Relaxed point defects in B2O3 (Cmc21)

Each is one defect in a periodic cell, named by the atoms that it adds and removes. Nearby atoms may have rearranged, and its site needn't be the most stable one. Unless it was free, the lattice is the bulk crystal's, which may come from another functional.

One O vacancy (B48O71, charge +2), loosely relaxed in r2SCAN:
119
Lattice="-7.8083 4.6168 -4.1321 7.8083 4.6168 -4.1321 0 -9.2335 -4.1321" pbc="T T T"
B -2.65 -1.669 -10.64
B 2.65 -1.671 -10.64
O -1.658 -0.583 -10.002
O 1.66 -0.584 -10.004
B -5.149 -2.982 -8.586
B 5.147 -2.982 -8.587
B -1.288 3.874 -8.552
B 1.286 3.876 -8.55
B -2.589 -3.043 -8.538
B 2.587 -3.041 -8.536
B -1.295 -0.719 -8.507
B 1.293 -0.718 -8.51
B -2.623 1.582 -8.48
B 2.623 1.581 -8.478
O -3.891 -3.413 -8.259
O 3.888 -3.412 -8.26
O 0 -1.122 -8.319
O -3.903 1.156 -8.283
O 3.904 1.156 -8.283
O -0.001 3.441 -8.31
O 0 8.145 -8.236
O -6.114 -4.01 -7.887
O -1.629 -4.009 -7.932
O 1.626 -4.008 -7.932
O 6.116 -4.006 -7.891
O -5.522 -1.681 -7.941
O -2.262 -1.692 -7.925
O 2.259 -1.69 -7.924
O 5.522 -1.682 -7.939
O -1.615 0.615 -7.916
O 1.614 0.614 -7.916
O -2.279 2.907 -7.924
O 2.279 2.908 -7.926
O -1.626 5.201 -7.939
O 1.625 5.203 -7.939
B -2.599 -6.177 -6.493
B 2.598 -6.177 -6.497
B -5.963 -4.007 -6.526
B 5.964 -4.009 -6.53
B -1.284 -3.868 -6.484
B 1.281 -3.869 -6.483
B -2.601 -1.567 -6.468
B 2.599 -1.567 -6.466
B -5.177 -1.488 -6.512
B 5.176 -1.49 -6.511
B -6.525 0.753 -6.49
B 6.527 0.752 -6.49
B -5.175 3.042 -6.477
B -2.613 3.049 -6.461
B 5.175 3.042 -6.477
B 2.612 3.05 -6.463
B -1.277 5.33 -6.488
B 1.278 5.329 -6.489
B -1.282 0.743 -6.445
B 1.283 0.747 -6.444
O -3.91 -5.8 -6.22
O 3.909 -5.802 -6.221
O -0.001 -3.468 -6.198
O -3.897 -1.171 -6.194
O 3.896 -1.171 -6.194
O 0 1.153 -6.177
O -3.897 3.451 -6.182
O 3.896 3.45 -6.183
O 0.001 5.753 -6.214
O -1.634 -5.205 -5.869
O 1.634 -5.206 -5.87
O -2.273 -2.902 -5.863
O 2.273 -2.904 -5.864
O -6.172 -0.598 -5.875
O -1.623 -0.601 -5.852
O 1.62 -0.599 -5.854
O 6.172 -0.599 -5.877
O -5.526 1.697 -5.872
O -2.278 1.703 -5.856
O 2.28 1.705 -5.853
O 5.527 1.697 -5.874
O -1.618 4.007 -5.865
O 1.616 4.006 -5.863
O -2.27 6.307 -5.867
O 2.27 6.307 -5.865
O -5.578 -2.897 -5.843
O 5.58 -2.9 -5.846
B -1.28 -5.336 -4.426
B 1.279 -5.334 -4.427
B -2.608 -3.036 -4.412
B 2.609 -3.035 -4.413
B -1.282 -0.737 -4.398
B 1.282 -0.739 -4.399
B -5.184 1.539 -4.433
B 5.186 1.538 -4.435
B -2.612 1.568 -4.405
B 2.615 1.566 -4.403
B -6.518 3.834 -4.43
B 6.517 3.834 -4.429
B -1.281 3.877 -4.413
B 1.279 3.877 -4.412
O 0 -5.762 -4.133
O 0 -1.145 -4.11
O -3.901 1.165 -4.123
O 3.904 1.163 -4.123
O -0.001 3.48 -4.117
O -1.617 -4.003 -3.806
O 1.618 -4.002 -3.807
O -2.285 -1.701 -3.792
O 2.285 -1.701 -3.791
O -1.626 0.603 -3.778
O 1.625 0.601 -3.78
O -5.547 2.881 -3.801
O -2.271 2.914 -3.796
O 2.27 2.914 -3.8
O 5.546 2.88 -3.801
B -1.281 0.734 -2.337
B 1.283 0.734 -2.339
O 0.001 -3.473 -2.054
O 0.001 1.127 -2.029
O -1.637 -0.608 -1.715
O 1.637 -0.608 -1.716
O -2.274 1.718 -1.731
O 2.274 1.719 -1.73

One O vacancy (B48O71), relaxed in r2SCAN:
119
Lattice="-7.8083 4.6168 -4.1321 7.8083 4.6168 -4.1321 0 -9.2335 -4.1321" pbc="T T T"
B -2.594 -1.551 -10.606
B 2.593 -1.551 -10.605
B -1.002 0.69 -10.627
B 1.002 0.69 -10.63
O -1.546 -0.611 -9.986
O 1.545 -0.61 -9.987
O -2.004 1.724 -9.981
O 2.003 1.723 -9.98
B -2.521 1.57 -8.572
B 2.521 1.57 -8.572
B -5.24 -3.052 -8.524
B 5.24 -3.053 -8.524
B -2.656 -3.049 -8.541
B 2.655 -3.049 -8.541
B -1.273 -0.763 -8.525
B 1.273 -0.764 -8.526
B -1.283 3.905 -8.539
B 1.283 3.905 -8.539
O -3.834 1.181 -8.364
O 3.834 1.18 -8.365
O 0 3.493 -8.258
O 0 8.025 -8.314
O -3.947 -3.457 -8.248
O 3.947 -3.457 -8.248
O 0 -1.189 -8.201
O -6.283 -4.013 -7.927
O -1.655 -4.01 -7.926
O 1.655 -4.01 -7.926
O 6.284 -4.013 -7.924
O -5.573 -1.716 -7.924
O -2.314 -1.699 -7.931
O 2.314 -1.699 -7.931
O 5.573 -1.717 -7.925
O -1.585 0.593 -7.914
O 1.585 0.592 -7.915
O -2.247 2.916 -7.929
O 2.247 2.916 -7.929
O -1.627 5.236 -7.922
O 1.627 5.236 -7.921
B -2.633 -6.182 -6.47
B 2.632 -6.183 -6.47
B -1.293 -3.876 -6.482
B 1.293 -3.876 -6.482
B -5.285 -1.599 -6.474
B -2.664 -1.591 -6.479
B 2.664 -1.592 -6.479
B 5.285 -1.598 -6.474
B -1.29 0.721 -6.461
B 1.29 0.721 -6.462
B -6.515 0.764 -6.492
B 6.515 0.763 -6.492
B -2.604 3.047 -6.483
B 2.604 3.047 -6.483
B -5.181 3.053 -6.482
B 5.181 3.053 -6.482
B -1.289 5.365 -6.466
B 1.288 5.365 -6.466
O -3.924 -5.775 -6.188
O 3.923 -5.775 -6.188
O 0 -3.491 -6.207
O -3.974 -1.279 -6.175
O 3.974 -1.278 -6.175
O -3.892 3.448 -6.205
O 3.892 3.448 -6.205
O 0 5.767 -6.185
O 0 1.087 -6.142
O -1.641 -5.215 -5.861
O 1.641 -5.214 -5.861
O -2.27 -2.91 -5.867
O 2.27 -2.911 -5.866
O -6.203 -0.567 -5.861
O -1.693 -0.603 -5.856
O 1.693 -0.602 -5.856
O 6.203 -0.567 -5.861
O -5.532 1.721 -5.859
O -2.268 1.711 -5.864
O 2.268 1.711 -5.864
O 5.532 1.721 -5.859
O -1.624 4.02 -5.858
O 1.624 4.021 -5.859
O -2.286 6.327 -5.856
O 2.286 6.327 -5.856
B -1.296 -5.335 -4.419
B 1.296 -5.335 -4.419
B -2.665 -3.047 -4.434
B 2.665 -3.047 -4.433
B -1.302 -0.745 -4.419
B 1.302 -0.746 -4.42
B -5.193 1.586 -4.407
B -2.617 1.576 -4.412
B 2.617 1.577 -4.412
B 5.193 1.586 -4.407
B -6.536 3.871 -4.425
B -1.292 3.888 -4.406
B 1.292 3.888 -4.407
B 6.535 3.873 -4.424
O 0 -1.137 -4.172
O 0 -5.701 -4.124
O -3.907 1.179 -4.135
O 3.907 1.179 -4.135
O 0 3.503 -4.118
O -1.69 -4.015 -3.797
O 1.69 -4.015 -3.797
O -2.292 -1.712 -3.798
O 2.292 -1.712 -3.797
O -1.639 0.599 -3.797
O 1.639 0.599 -3.797
O -5.535 2.929 -3.792
O -2.278 2.912 -3.79
O 2.278 2.913 -3.79
O 5.535 2.929 -3.793
B -1.292 0.74 -2.352
B 1.291 0.74 -2.353
O 0 -3.436 -2.13
O 0 1.133 -2.079
O -1.643 -0.595 -1.735
O 1.643 -0.594 -1.735
O -2.269 1.711 -1.723
O 2.268 1.71 -1.723

One O vacancy (B48O71, charge -2), loosely relaxed in r2SCAN:
119
Lattice="-7.8083 4.6168 -4.1321 7.8083 4.6168 -4.1321 0 -9.2335 -4.1321" pbc="T T T"
B -2.611 -1.547 -10.617
B -1.189 0.754 -10.591
B 2.578 -1.612 -10.548
B 1.438 0.699 -10.394
O 0.078 1.127 -10.267
O -1.616 -0.588 -10.004
O 1.559 -0.751 -9.948
O 3.778 1.171 -8.806
B -1.268 -0.762 -8.556
B 2.634 -3.085 -8.502
B -5.215 -3.037 -8.463
B -2.627 -3.016 -8.541
B 5.217 -3.046 -8.528
B 1.244 -0.788 -8.461
B -2.573 1.578 -8.538
B -1.287 3.909 -8.546
B 1.31 3.863 -8.499
O -0.05 -1.294 -8.265
O -3.864 1.182 -8.266
O -0.023 3.517 -8.269
O 0.006 8.092 -8.278
O 3.939 -3.478 -8.243
O -3.897 -3.434 -8.228
O -2.296 -1.67 -7.971
O 1.659 -4.064 -7.891
O -6.14 -4.036 -7.864
O -1.621 -3.989 -7.937
O 6.236 -3.99 -7.928
O 2.266 -1.783 -7.871
O -5.536 -1.711 -7.887
O 5.528 -1.705 -7.925
O 1.483 0.445 -7.855
O -1.573 0.616 -7.924
O -2.272 2.927 -7.922
O 2.221 2.99 -7.9
O -1.636 5.25 -7.927
O 1.59 5.269 -7.891
B 2.578 3.006 -6.553
B -2.64 -6.179 -6.468
B 2.612 -6.219 -6.46
B -1.273 -3.843 -6.498
B 5.193 -1.573 -6.469
B -2.57 -1.455 -6.52
B -6.519 0.712 -6.451
B 1.271 0.697 -6.52
B -1.241 0.768 -6.46
B 6.479 0.754 -6.509
B -2.618 3.045 -6.475
B 5.144 3.058 -6.502
B -1.293 5.369 -6.471
B 1.309 -3.924 -6.447
B 2.602 -1.608 -6.442
B -5.204 3.034 -6.444
B 1.279 5.333 -6.444
B -5.027 -1.511 -6.321
O -3.784 -0.87 -6.312
O -3.927 -5.828 -6.167
O 3.901 -5.784 -6.213
O 0.023 -3.507 -6.185
O 3.899 -1.199 -6.177
O -3.907 3.436 -6.184
O 3.872 3.436 -6.193
O -0.013 5.755 -6.165
O 0.014 1.181 -6.117
O -1.666 -5.182 -5.865
O 5.589 -2.893 -5.853
O -2.199 -2.814 -5.926
O -1.538 -0.58 -5.872
O 6.152 -0.578 -5.865
O -2.275 1.714 -5.856
O 2.293 1.662 -5.88
O 5.523 1.726 -5.872
O -1.643 4.025 -5.855
O -2.287 6.337 -5.868
O 1.631 -5.255 -5.835
O 2.29 -2.959 -5.823
O 1.613 -0.667 -5.807
O -6.143 -0.574 -5.818
O -5.562 1.718 -5.823
O 1.593 3.994 -5.832
O 2.294 6.259 -5.82
B -5.076 -2.995 -5.546
B -2.732 -3.024 -4.56
B 1.309 -5.384 -4.36
B -1.321 -5.317 -4.414
B 2.641 -3.073 -4.38
B 1.282 -0.766 -4.384
B -1.293 -0.741 -4.408
B -5.224 1.577 -4.37
B -2.637 1.578 -4.408
B 2.608 1.554 -4.441
B 5.186 1.594 -4.418
B -6.5 3.904 -4.354
B -1.298 3.894 -4.404
B 1.281 3.853 -4.403
B 6.536 3.897 -4.415
O -0.026 -5.69 -4.117
O -0.019 -1.146 -4.069
O -3.919 1.179 -4.118
O 3.907 1.182 -4.129
O -0.021 3.485 -4.099
O -1.765 -4.001 -3.814
O 1.674 -4.037 -3.763
O -2.349 -1.693 -3.834
O 2.266 -1.734 -3.757
O -1.644 0.61 -3.795
O 1.647 0.574 -3.778
O -5.534 2.909 -3.755
O -2.296 2.928 -3.79
O 2.249 2.874 -3.784
O 5.536 2.935 -3.803
B -1.288 0.739 -2.348
B 1.307 0.725 -2.327
O -0.024 -3.494 -2.133
O 0.007 1.127 -2.071
O -1.649 -0.591 -1.737
O 1.645 -0.596 -1.697
O -2.255 1.72 -1.722
O 2.28 1.691 -1.701

One O vacancy (B48O71, charge -4), loosely relaxed in r2SCAN:
119
Lattice="-7.8083 4.6168 -4.1321 7.8083 4.6168 -4.1321 0 -9.2335 -4.1321" pbc="T T T"
B 2.536 -1.617 -10.565
B -2.627 -1.531 -10.584
B -1.084 0.889 -10.588
O 0.05 1.305 -10.21
O 1.521 -0.892 -9.972
O -1.626 -0.635 -9.973
B -1.317 -0.768 -8.565
B 1.237 -0.805 -8.638
B 2.619 1.43 -8.639
B -2.663 1.56 -8.556
B 1.288 3.868 -8.588
B -2.653 -3.09 -8.517
B 2.633 -3.102 -8.548
B 5.227 -3.067 -8.515
B -1.304 3.893 -8.544
O -0.009 8.035 -8.351
O -3.869 -3.621 -8.259
O -0.024 3.524 -8.267
O 3.937 -3.485 -8.241
O -0.049 -1.142 -8.191
O -3.956 1.197 -8.243
O -6.189 -4.089 -8.087
O 3.929 1.182 -8.143
O 1.618 -4.049 -7.953
O -5.428 -1.352 -8.008
O 2.218 2.896 -7.954
O -1.581 -4.023 -7.922
O 6.249 -3.992 -7.927
O 2.264 -1.791 -7.927
O -2.325 -1.744 -7.921
O 5.535 -1.706 -7.917
O 1.653 0.516 -7.948
O -1.7 0.583 -7.926
O -2.282 2.915 -7.922
O -1.663 5.235 -7.914
O 1.627 5.215 -7.94
B -5.034 -3.633 -7.517
B -5.254 -1.498 -6.6
B 1.291 0.69 -6.552
B 2.569 3.013 -6.558
B 2.609 -6.269 -6.471
B -2.652 -6.201 -6.461
B -1.297 -3.881 -6.466
B 1.279 -3.92 -6.493
B 2.588 -1.613 -6.512
B 5.16 -1.579 -6.464
B -2.673 -1.542 -6.48
B -1.295 0.723 -6.507
B -6.559 0.792 -6.487
B 6.498 0.761 -6.463
B -2.623 3.049 -6.482
B -5.216 3.088 -6.498
B 5.161 3.07 -6.487
B 1.293 5.318 -6.492
B -1.301 5.373 -6.464
O -0.002 1.126 -6.265
O -3.936 -5.845 -6.173
O 3.886 -5.761 -6.237
O -0.01 -3.472 -6.202
O 3.868 -1.162 -6.219
O -3.899 -1.082 -6.187
O -3.903 3.442 -6.2
O 3.861 3.449 -6.245
O 0.002 5.752 -6.203
B -5.404 -3.038 -6.084
O -1.654 -5.218 -5.851
O 1.575 -5.225 -5.916
O -2.304 -2.919 -5.852
O 2.268 -2.933 -5.877
O 5.468 -2.891 -5.852
O -1.618 -0.607 -5.869
O 1.594 -0.638 -5.901
O -6.219 -0.514 -5.881
O -5.55 1.739 -5.881
O -2.261 1.712 -5.861
O 2.268 1.672 -5.926
O 5.509 1.732 -5.86
O -1.631 4.013 -5.853
O 1.563 3.962 -5.905
O 2.351 6.173 -5.878
O 6.135 -0.58 -5.85
O -2.298 6.306 -5.845
B 2.583 1.577 -4.465
B -1.271 -5.355 -4.397
B 1.319 -5.346 -4.431
B -2.634 -3.052 -4.396
B 2.559 -3.016 -4.406
B -1.285 -0.74 -4.421
B 1.287 -0.712 -4.444
B -5.212 1.59 -4.421
B -2.626 1.566 -4.42
B 5.166 1.597 -4.405
B 1.293 3.838 -4.446
B -6.524 3.917 -4.412
B -1.283 3.872 -4.399
B 6.54 3.889 -4.397
O -3.909 1.163 -4.164
O 3.882 1.168 -4.175
O 0.004 -5.736 -4.138
O -0.001 -1.142 -4.143
O -0.005 3.437 -4.137
O 1.579 0.623 -3.893
O 2.298 2.93 -3.902
O -1.618 -4.004 -3.786
O 1.49 -3.838 -3.822
O -2.267 -1.695 -3.799
O 2.31 -1.64 -3.843
O -1.634 0.606 -3.806
O -5.537 2.874 -3.799
O -2.288 2.91 -3.79
O 5.523 2.926 -3.79
B 1.343 0.794 -2.352
B -1.272 0.743 -2.346
O 0.002 1.137 -2.095
O -0.046 -3.434 -2.023
O 2.306 1.693 -1.934
O 1.604 -0.624 -1.825
O -1.673 -0.581 -1.732
O -2.265 1.709 -1.721

One O vacancy (B48O71, charge -3, atomic moments summing to 0.5 μB), loosely relaxed in r2SCAN:
119
Lattice="-7.8083 4.6168 -4.1321 7.8083 4.6168 -4.1321 0 -9.2335 -4.1321" pbc="T T T"
B -2.612 -1.552 -10.622
B -1.183 0.749 -10.589
B 2.572 -1.584 -10.545
B 1.468 0.732 -10.37
O 0.072 1.121 -10.28
O -1.628 -0.592 -10.002
O 1.546 -0.743 -9.943
O 3.778 1.158 -8.713
B -2.644 -3.029 -8.553
B -1.285 -0.777 -8.552
B -5.223 -3.053 -8.471
B 2.627 -3.07 -8.503
B 5.216 -3.047 -8.525
B 1.226 -0.775 -8.461
B -2.571 1.572 -8.535
B 1.336 3.844 -8.503
B -1.267 3.895 -8.544
O -3.904 -3.487 -8.34
O -0.065 -1.308 -8.266
O -3.864 1.184 -8.266
O -0.008 3.506 -8.254
O 0.004 8.081 -8.288
O 3.933 -3.466 -8.239
O -2.323 -1.68 -7.969
O -6.196 -4.019 -7.938
O -1.627 -3.99 -7.935
O 1.653 -4.05 -7.886
O 6.227 -3.999 -7.927
O 2.262 -1.773 -7.868
O -5.517 -1.714 -7.931
O 5.535 -1.709 -7.917
O 1.448 0.45 -7.853
O -1.58 0.604 -7.915
O -2.263 2.919 -7.915
O 2.265 3.058 -7.858
O -1.631 5.239 -7.927
O 1.573 5.304 -7.891
B -2.644 -6.174 -6.461
B 2.604 -6.222 -6.472
B -1.288 -3.835 -6.491
B 5.197 -1.577 -6.463
B -2.584 -1.468 -6.503
B 1.263 0.712 -6.529
B 6.496 0.754 -6.506
B -2.619 3.043 -6.47
B 2.592 3.034 -6.541
B 5.152 3.057 -6.499
B -1.289 5.373 -6.473
B 1.304 -3.916 -6.444
B 2.599 -1.599 -6.442
B -6.508 0.693 -6.436
B -1.244 0.758 -6.45
B -5.208 3.033 -6.448
B 1.283 5.346 -6.447
B -4.977 -1.581 -6.311
O -3.777 -0.849 -6.279
O -3.926 -5.834 -6.152
O 3.898 -5.79 -6.225
O 0.015 -3.5 -6.184
O 3.902 -1.2 -6.173
O -3.908 3.437 -6.197
O -0.013 5.755 -6.158
O 0.006 1.184 -6.1
O 3.89 3.432 -6.143
O -1.664 -5.184 -5.861
O -2.214 -2.821 -5.913
O -1.531 -0.589 -5.868
O 6.161 -0.585 -5.861
O 2.284 1.671 -5.878
O 5.532 1.718 -5.867
O -1.645 4.026 -5.851
O -2.272 6.341 -5.877
O 1.628 -5.247 -5.849
O 2.29 -2.955 -5.822
O 5.583 -2.899 -5.849
O 1.617 -0.66 -5.803
O -6.148 -0.573 -5.811
O -5.556 1.724 -5.819
O -2.283 1.71 -5.85
O 1.597 4.015 -5.817
O 2.29 6.276 -5.818
B -5.032 -3.054 -5.681
B -2.767 -3.065 -4.544
B 2.605 1.56 -4.451
B 1.325 -5.397 -4.365
B -1.307 -5.319 -4.409
B 2.635 -3.079 -4.377
B -1.3 -0.75 -4.4
B 1.283 -0.768 -4.388
B -5.232 1.593 -4.359
B -2.643 1.576 -4.401
B 5.19 1.588 -4.42
B -6.506 3.925 -4.372
B -1.301 3.897 -4.399
B 1.279 3.87 -4.403
B 6.538 3.893 -4.419
O -0.014 -5.705 -4.124
O -0.017 -1.141 -4.065
O -3.924 1.192 -4.102
O 3.906 1.184 -4.135
O -0.022 3.494 -4.094
O -1.734 -4.013 -3.802
O 1.676 -4.043 -3.762
O -2.337 -1.686 -3.815
O 2.267 -1.738 -3.761
O -1.648 0.613 -3.792
O 1.645 0.576 -3.793
O -5.528 2.936 -3.758
O -2.296 2.93 -3.785
O 2.247 2.885 -3.796
O 5.538 2.931 -3.807
B -1.287 0.741 -2.347
B 1.309 0.733 -2.343
O -0.013 -3.489 -2.124
O 0.006 1.133 -2.086
O -1.638 -0.59 -1.738
O 1.635 -0.601 -1.725
O -2.254 1.72 -1.716
O 2.269 1.696 -1.736

One O vacancy (B48O71, charge -1, atomic moments summing to 0.6 μB), loosely relaxed in r2SCAN:
119
Lattice="-7.8083 4.6168 -4.1321 7.8083 4.6168 -4.1321 0 -9.2335 -4.1321" pbc="T T T"
B -0.793 0.403 -10.776
B 0.827 0.403 -10.777
B -2.597 -1.554 -10.611
B 2.611 -1.562 -10.613
O -1.571 -0.625 -9.995
O 1.587 -0.633 -9.993
B -2.612 1.601 -8.58
B 2.605 1.603 -8.589
B -5.246 -3.054 -8.5
B 5.256 -3.054 -8.492
B -2.655 -3.042 -8.535
B 2.664 -3.048 -8.533
B -1.285 -0.722 -8.539
B 1.286 -0.728 -8.538
B -1.286 3.897 -8.533
B 1.291 3.898 -8.537
O 0 7.938 -8.458
O 3.896 1.192 -8.255
O 0.003 3.498 -8.253
O -3.944 -3.46 -8.246
O 3.954 -3.462 -8.245
O 0 -1.135 -8.233
O -3.898 1.191 -8.226
O -6.292 -4.066 -7.962
O 6.314 -4.058 -7.955
O -1.654 -4.008 -7.917
O 1.662 -4.012 -7.916
O -5.563 -1.726 -7.906
O -2.287 -1.703 -7.932
O 2.289 -1.705 -7.937
O 5.567 -1.725 -7.906
O -1.618 0.61 -7.926
O 1.631 0.606 -7.931
O -2.258 2.939 -7.902
O 2.26 2.937 -7.904
O -1.621 5.244 -7.916
O 1.63 5.24 -7.912
B -2.617 -6.185 -6.463
B 2.627 -6.187 -6.461
B -1.291 -3.874 -6.471
B 1.306 -3.875 -6.468
B -2.629 -1.557 -6.479
B 2.632 -1.555 -6.483
B -6.517 0.742 -6.472
B -1.284 0.745 -6.487
B 1.291 0.738 -6.491
B 6.517 0.74 -6.474
B -5.173 3.05 -6.492
B 2.605 3.049 -6.478
B 5.177 3.049 -6.492
B -2.599 3.054 -6.478
B -1.288 5.37 -6.465
B 1.293 5.365 -6.461
B -5.201 -1.602 -6.429
B 5.194 -1.593 -6.425
O -3.909 -5.785 -6.189
O 3.919 -5.786 -6.19
O 0.008 -3.487 -6.203
O -3.902 -1.138 -6.211
O 3.897 -1.112 -6.224
O 0.005 1.143 -6.194
O -3.89 3.448 -6.194
O 3.894 3.449 -6.196
O 0.003 5.775 -6.18
O -2.274 -2.906 -5.861
O 2.289 -2.904 -5.856
O -1.627 -0.596 -5.868
O 1.625 -0.603 -5.869
O -5.532 1.72 -5.861
O -2.264 1.718 -5.858
O 2.269 1.712 -5.859
O 5.537 1.72 -5.86
O -2.29 6.322 -5.856
O 2.297 6.318 -5.855
O -1.639 -5.212 -5.847
O 1.644 -5.216 -5.848
O -5.536 -2.841 -5.818
O 5.499 -2.827 -5.806
O -6.178 -0.571 -5.845
O 6.183 -0.572 -5.84
O -1.618 4.027 -5.846
O 1.624 4.021 -5.847
B -6.535 3.835 -4.481
B 6.536 3.843 -4.479
B -1.293 -5.356 -4.392
B 1.296 -5.356 -4.393
B -2.631 -3.043 -4.413
B 2.634 -3.046 -4.405
B -1.289 -0.732 -4.422
B 1.29 -0.734 -4.422
B -5.19 1.579 -4.411
B -2.612 1.579 -4.416
B 2.619 1.576 -4.416
B 5.194 1.581 -4.41
B -1.289 3.894 -4.398
B 1.298 3.891 -4.397
O 0.002 -5.744 -4.127
O 0.001 -1.127 -4.134
O -3.901 1.179 -4.135
O 3.907 1.178 -4.13
O 0.004 3.509 -4.106
O -1.645 -4.015 -3.791
O 1.644 -4.016 -3.789
O -2.276 -1.698 -3.802
O 2.276 -1.699 -3.803
O -1.632 0.61 -3.805
O 1.638 0.608 -3.805
O -5.528 2.919 -3.804
O -2.272 2.916 -3.788
O 2.277 2.911 -3.786
O 5.534 2.921 -3.803
B -1.297 0.747 -2.356
B 1.297 0.744 -2.358
O -0.001 -3.465 -2.094
O 0.001 1.119 -2.084
O -1.658 -0.593 -1.767
O 1.663 -0.594 -1.767
O -2.256 1.716 -1.713
O 2.264 1.71 -1.717
